Relaxed structures from a DFT study of O3 adsorbed on Ge(100)-(2×1), with one Cl on each dimer atom

They can include metastable forms and reference structures, such as a clean host or a free molecule. Learned potentials proposed many of the starting structures, and made any amorphous part.

A slab (Cl8Ge56H16O3), relaxed in r2SCAN+rVV10 with the first 32 atoms held:
83
Lattice="11.3135 0 0 0 11.3135 0 0 0 28" pbc="T T F"
H 3.676 0.848 5.005
H 9.331 0.846 5
H 4.809 1.98 5.005
H 10.467 1.982 5
H 0.846 3.675 5
H 6.505 3.676 5.005
H 1.982 4.811 5
H 7.637 4.809 5.005
H 3.675 6.503 5
H 9.333 6.505 5.005
H 4.811 7.639 5
H 10.465 7.637 5.005
H 0.848 9.333 5.005
H 6.503 9.331 5
H 1.98 10.465 5.005
H 7.639 10.467 5
Ge 2.828 0 5.937
Ge 8.485 0 5.937
Ge 0 2.828 5.937
Ge 5.657 2.828 5.937
Ge 2.828 5.657 5.937
Ge 8.485 5.657 5.937
Ge 0 8.485 5.937
Ge 5.657 8.485 5.937
Ge 1.414 1.414 7.351
Ge 7.071 1.414 7.351
Ge 4.243 4.243 7.351
Ge 9.899 4.243 7.351
Ge 1.414 7.071 7.351
Ge 7.071 7.071 7.351
Ge 4.243 9.899 7.351
Ge 9.899 9.899 7.351
Ge 0.038 5.623 8.747
Ge 8.466 8.51 8.749
Ge 5.668 0 8.774
Ge 11.285 0.023 8.761
Ge 2.826 2.836 8.759
Ge 8.498 2.805 8.765
Ge 5.633 5.676 8.752
Ge 2.839 8.469 8.751
Ge 7.06 4.251 10.095
Ge 9.937 7.089 10.052
Ge 1.415 9.905 10.089
Ge 4.258 1.447 10.152
Ge 1.413 4.205 10.233
Ge 4.224 7.06 10.225
Ge 7.087 9.918 10.238
Ge 9.887 1.407 10.258
Ge 8.559 5.637 11.393
Ge 2.812 0.001 11.476
Ge 11.306 8.5 11.467
Ge 5.694 2.869 11.554
Ge 5.624 8.514 11.641
Ge 8.463 0.016 11.743
Ge 11.306 2.812 11.708
Ge 2.791 5.657 11.673
Ge 7.238 7.095 12.825
Ge 1.399 1.266 13.036
Ge 4.135 4.09 13.018
Ge 9.787 4.257 12.987
Ge 1.326 7.111 12.981
Ge 9.95 9.824 13.037
Ge 4.191 9.969 12.99
Ge 7.029 1.527 13.092
O 6.545 5.5 13.503
Ge 10.778 6.119 14.23
Ge 2.362 8.927 14.209
Ge 5.129 0.515 14.28
Ge 3.241 2.193 14.299
Ge 9.025 7.933 14.275
Ge 0.556 10.662 14.318
Ge 8.206 3.159 14.509
O 4.732 4.664 14.675
O 5.788 5.645 14.749
Cl 9.615 1.85 15.585
Cl 2.971 8.289 16.173
Cl 2.623 2.706 16.288
Ge 7.369 4.886 16.265
Cl 11.24 5.583 16.27
Cl 8.411 8.515 16.256
Cl 5.617 11.241 16.291
Cl 0.32 10.847 16.45
Cl 6.078 3.519 17.35

A slab (Cl8Ge56H16O3), relaxed in r2SCAN+rVV10 with the first 32 atoms held:
83
Lattice="11.3135 0 0 0 11.3135 0 0 0 28" pbc="T T F"
H 3.676 0.848 5.005
H 9.331 0.846 5
H 4.809 1.98 5.005
H 10.467 1.982 5
H 0.846 3.675 5
H 6.505 3.676 5.005
H 1.982 4.811 5
H 7.637 4.809 5.005
H 3.675 6.503 5
H 9.333 6.505 5.005
H 4.811 7.639 5
H 10.465 7.637 5.005
H 0.848 9.333 5.005
H 6.503 9.331 5
H 1.98 10.465 5.005
H 7.639 10.467 5
Ge 2.828 0 5.937
Ge 8.485 0 5.937
Ge 0 2.828 5.937
Ge 5.657 2.828 5.937
Ge 2.828 5.657 5.937
Ge 8.485 5.657 5.937
Ge 0 8.485 5.937
Ge 5.657 8.485 5.937
Ge 1.414 1.414 7.351
Ge 7.071 1.414 7.351
Ge 4.243 4.243 7.351
Ge 9.899 4.243 7.351
Ge 1.414 7.071 7.351
Ge 7.071 7.071 7.351
Ge 4.243 9.899 7.351
Ge 9.899 9.899 7.351
Ge 0.002 0.01 8.75
Ge 8.48 2.824 8.752
Ge 2.814 2.85 8.761
Ge 0.009 5.644 8.76
Ge 5.639 5.666 8.771
Ge 2.843 8.47 8.751
Ge 8.474 8.488 8.76
Ge 5.678 11.298 8.752
Ge 4.26 1.423 10.102
Ge 7.044 4.219 10.147
Ge 9.887 7.053 10.129
Ge 1.424 9.891 10.115
Ge 9.914 1.437 10.171
Ge 1.416 4.256 10.226
Ge 4.229 7.074 10.226
Ge 7.073 9.895 10.215
Ge 2.85 0.016 11.472
Ge 8.463 5.634 11.523
Ge 0.016 8.464 11.495
Ge 5.649 2.782 11.563
Ge 11.286 2.849 11.643
Ge 8.559 11.299 11.592
Ge 2.825 5.663 11.688
Ge 5.637 8.499 11.662
Ge 1.39 1.318 12.921
Ge 7.153 1.407 12.954
Ge 4.244 4.169 13.028
Ge 9.889 4.327 13.047
Ge 7.092 7.044 12.995
Ge 9.956 9.845 12.987
Ge 4.16 9.946 13.01
Ge 1.358 7.117 13.062
Ge 8.964 8.006 14.226
Ge 0.511 10.781 14.248
Ge 5.594 0.12 14.31
Ge 2.756 2.723 14.323
Ge 8.245 3.09 14.345
Ge 5.901 5.387 14.336
Ge 10.741 6.255 14.311
Ge 2.288 9.018 14.282
O 4.97 1.754 14.768
O 7.106 4.275 15.003
O 3.696 1.734 15.508
Cl 1.412 3.776 15.609
Cl 9.038 2.165 16.097
Cl 5.005 6.272 16.064
Cl 6.041 10.501 16.17
Cl 8.592 8.494 16.278
Cl 0.21 11.257 16.315
Cl 2.655 8.671 16.364
Cl 10.912 6.073 16.45

A slab (Cl8Ge56H16O3), relaxed in r2SCAN+rVV10 with the first 32 atoms held:
83
Lattice="11.3135 0 0 0 11.3135 0 0 0 28" pbc="T T F"
H 3.676 0.848 5.005
H 9.331 0.846 5
H 4.809 1.98 5.005
H 10.467 1.982 5
H 0.846 3.675 5
H 6.505 3.676 5.005
H 1.982 4.811 5
H 7.637 4.809 5.005
H 3.675 6.503 5
H 9.333 6.505 5.005
H 4.811 7.639 5
H 10.465 7.637 5.005
H 0.848 9.333 5.005
H 6.503 9.331 5
H 1.98 10.465 5.005
H 7.639 10.467 5
Ge 2.828 0 5.937
Ge 8.485 0 5.937
Ge 0 2.828 5.937
Ge 5.657 2.828 5.937
Ge 2.828 5.657 5.937
Ge 8.485 5.657 5.937
Ge 0 8.485 5.937
Ge 5.657 8.485 5.937
Ge 1.414 1.414 7.351
Ge 7.071 1.414 7.351
Ge 4.243 4.243 7.351
Ge 9.899 4.243 7.351
Ge 1.414 7.071 7.351
Ge 7.071 7.071 7.351
Ge 4.243 9.899 7.351
Ge 9.899 9.899 7.351
Ge 8.527 2.787 8.749
Ge 2.816 8.504 8.735
Ge 8.475 8.484 8.743
Ge 5.661 0.005 8.78
Ge 11.298 0.018 8.761
Ge 2.817 2.845 8.763
Ge 0.025 5.626 8.775
Ge 5.63 5.679 8.75
Ge 7.077 4.217 10.05
Ge 9.893 7.059 10.109
Ge 1.407 9.917 10.125
Ge 4.231 1.449 10.163
Ge 4.206 7.112 10.171
Ge 7.087 9.885 10.197
Ge 9.928 1.409 10.262
Ge 1.434 4.221 10.264
Ge 2.796 0.031 11.531
Ge 5.732 2.842 11.521
Ge 8.467 5.602 11.451
Ge 11.299 8.478 11.483
Ge 2.834 5.72 11.65
Ge 5.613 8.516 11.615
Ge 8.52 11.242 11.654
Ge 0.021 2.818 11.755
Ge 4.593 4.537 12.914
Ge 6.996 6.937 12.878
Ge 7.032 1.355 12.951
Ge 9.797 4.28 13.018
Ge 1.315 7.095 13.005
Ge 4.172 9.942 12.992
Ge 9.921 9.764 13.051
Ge 1.464 1.335 13.154
O 5.817 5.71 13.675
Ge 2.339 8.924 14.228
Ge 5.205 0.434 14.284
Ge 8.284 2.87 14.336
O 3.816 3.811 14.321
Ge 10.727 6.154 14.269
Ge 8.865 7.873 14.269
Ge 0.533 10.661 14.336
Ge 3.351 2.117 14.588
O 6.994 3.604 15.275
Ge 6.852 5.389 15.605
Cl 9.596 1.821 15.686
Cl 2.984 8.342 16.189
Cl 5.894 11.145 16.226
Cl 11.234 5.613 16.287
Cl 8.466 8.573 16.262
Cl 0.234 10.733 16.466
Cl 2.744 2.097 16.63
Cl 5.122 5.341 16.925
